Relaxed crystal structures

Cs2K2TeO5 (P42/mnm), relaxed in r2SCANh:
{"group": "P4_2/mnm", "cell": {"a": 9.159, "c": 9.602}, "sites": [["Cs", "4d", 0, 0.5, 0.25], ["Cs", "4f", 0.165, 0.165, 0], ["K", "8j", 0.3755, 0.3755, 0.2168], ["Te", "4g", 0.3096, 0.6904, 0], ["O", "4g", 0.1657, 0.8343, 0], ["O", "8i", 0.2322, 0.4998, 0], ["O", "8j", 0.1782, 0.1782, 0.3007]]}
